Relaxed point defects in Zr2Al3 (Fdd2)

Each is one defect in a periodic cell, named by the atoms that it adds and removes. Nearby atoms may have rearranged, and its site needn't be the most stable one. Unless it was free, the lattice is the bulk crystal's, which may come from another functional.

One interstitial He atom (Al12HeZr8), relaxed in r2SCAN with the lattice free:
21
Lattice="0.0158 0.0206 -5.589 -4.7492 7.0012 -5.6007 4.8843 7.0724 -5.6281" pbc="T T T"
Al 0.883 12.481 -15.427
Zr 0.927 11.28 -12.593
Al -1.919 10.643 -12.148
Al 1.886 8.887 -11.201
Zr -2.849 7.745 -11.134
Al 0.144 7.036 -10.499
Zr -0.518 9.805 -9.75
Al 3.275 5.284 -8.479
Al -2.909 8.839 -8.395
Zr -1.591 6.225 -8.339
Zr 1.895 7.794 -8.344
Al -4.606 6.976 -7.63
Zr -0.649 2.766 -7.006
Al 0.833 5.397 -6.985
Al -0.478 8.584 -7.011
He 0.831 2.785 -5.623
Al -1.573 5.128 -5.591
Zr 3.202 6.291 -5.599
Al -0.635 1.468 -4.088
Zr 0.817 4.279 -4.104
Al -2.316 3.472 -3.622
